Relaxed surfaces of TbNaCs2Cl6 (Fm-3m)

Miller indices refer to the conventional cell with roughly a = 10.8 Å. A slab's termination, or an adsorbate's site, needn't be the most stable one. Unless it was free, the lattice is the bulk crystal's, which may come from another functional.

A (110) slab (12 Cl, 4 Cs, 2 Na and 2 Tb atoms), relaxed in r2SCAN:
20
Lattice="7.6162 0 0 0 10.7709 0 0 0 23.9199" pbc="T T F"
Cl 2.015 0 8.409
Cl 5.601 0 8.409
Tb 0 0 9.972
Cl 0 2.687 10.08
Cl 0 8.084 10.08
Cs 3.808 2.413 10.249
Na 0 5.385 10.192
Cs 3.808 8.358 10.249
Cl 2.07 5.385 11.826
Cl 5.546 5.385 11.826
Cl 1.738 0 12.094
Cl 5.878 0 12.094
Na 3.808 0 13.728
Cs 0 2.972 13.671
Cs 0 7.799 13.671
Cl 3.808 2.698 13.84
Cl 3.808 8.072 13.84
Tb 3.808 5.385 13.948
Cl 1.793 5.385 15.511
Cl 5.823 5.385 15.511

A (110) slab with CO added as an adsorbate (1 C, 12 Cl, 4 Cs, 2 Na, 1 O and 2 Tb atoms), relaxed in r2SCAN with the first 12 atoms held:
22
Lattice="7.6162 0 0 0 10.7709 0 0 0 23.9199" pbc="T T F"
Cl 2.015 0 7.159
Cl 5.601 0 7.159
Tb 0 0 8.722
Cl 0 2.687 8.83
Cl 0 8.084 8.83
Na 0 5.385 8.942
Cs 3.808 2.413 8.999
Cs 3.808 8.358 8.999
Cl 2.07 5.385 10.576
Cl 5.546 5.385 10.576
Cl 1.738 0 10.844
Cl 5.878 0 10.844
Cs 0 2.971 12.399
Cs 0.001 7.797 12.399
Na 3.809 0.001 12.519
Cl 3.808 2.709 12.58
Cl 3.807 8.061 12.58
Tb 3.808 5.385 12.696
Cl 1.795 5.384 14.266
Cl 5.822 5.385 14.266
C 3.835 10.745 15.207
O 3.849 10.715 16.33

A (110) slab with CO added as an adsorbate (1 C, 12 Cl, 4 Cs, 2 Na, 1 O and 2 Tb atoms), relaxed in r2SCAN with the first 12 atoms held:
22
Lattice="7.6162 0 0 0 10.7709 0 0 0 23.9199" pbc="T T F"
Cl 2.015 0 7.159
Cl 5.601 0 7.159
Tb 0 0 8.722
Cl 0 2.687 8.83
Cl 0 8.084 8.83
Na 0 5.385 8.942
Cs 3.808 2.413 8.999
Cs 3.808 8.358 8.999
Cl 2.07 5.385 10.576
Cl 5.546 5.385 10.576
Cl 1.738 0 10.844
Cl 5.878 0 10.844
Cs 0 2.95 12.431
Cs 0.002 7.805 12.419
Na 3.804 0.006 12.478
Cl 3.815 2.703 12.605
Cl 3.807 8.077 12.59
Tb 3.813 5.391 12.693
Cl 1.801 5.392 14.268
Cl 5.823 5.392 14.263
C 1.688 2.202 15.506
O 2.352 2.362 16.399
